Trigonal Li2MgBeN2 from first principles

This crystal was built from Li2MgZnN2 (R3m; itself a constructed crystal) by replacing Zn by Be.

Structure relaxed by PBEsol in our DFT code. Also run on that structure: the hybrid HSE06 (our DFT code). Relaxed separately: the machine-learned potential PET-OMat-S and r2SCAN (VASP).

Computing times, on virtual CPUs of a shared AMD EPYC server
Method | k-points | One run
PBEsol (our DFT code) | 11×11×11 | 27 s on 1 CPU
r2SCAN (VASP) | 11×11×11 | not given
mTASK (VASP) | 11×11×11 | not given
HSE06 (our DFT code) | 10×10×10 | 52 s on 4 CPUs
HSEsol (our DFT code) | 10×10×10 | 49 s on 4 CPUs
PET-OMat-S | n/a | under 1 s on 1 CPU
One run is the wall time to compute the 6-atom cell from scratch, at fixed geometry with those k-points, plus any analysis of its bands, orbitals and charges, which differs between methods.

A machine-learned potential finds that this structure, once disturbed, distorts and gains at least 37 meV per atom.

The crystal is trigonal (R3m). Its primitive cell in extended XYZ format, in Å:
6
Lattice="1.6538 2.8644 0 -1.6538 2.8644 0 0 -1.9096 5.4529" pbc="T T T"
Li 0 3.819 5.298
Li 0 1.91 2.939
N 0 1.91 4.796
N 0 0 2.341
Mg 0 3.819 1.491
Be 0 0 4.069

Band gap (eV): PBEsol gives 2.36, HSE06 gives 3.56, r2SCAN gives 3.04
Formation energy (eV/atom): PBEsol gives −0.677, PET-OMat-S gives −0.671, r2SCAN gives −0.789
Volume per atom (Å³): PBEsol gives 8.61, PET-OMat-S gives 8.82, r2SCAN gives 8.62
Harmonic-mean electron mass (m_e): PBEsol gives 0.379, HSE06 gives 0.372, r2SCAN gives 0.381
Harmonic-mean hole mass (m_e): PBEsol gives 0.76, HSE06 gives 0.74, r2SCAN gives 0.77

In PBEsol the gap is indirect; the valence edge is mainly N p. The cohesive energies that follow leave out zero-point motion and spin-orbit coupling. Auxiliary-field quantum Monte Carlo (AFQMC, in our DFT code with VASP) gives a cohesive energy of 3.77 ± 0.05 eV/atom at the PBEsol geometry, while PBEsol gives 4.00, r2SCAN gives 3.78, Hartree-Fock gives 2.22 and the RPA on Hartree-Fock's orbitals gives 3.47.

At 0 K, PBEsol finds it unstable against strain.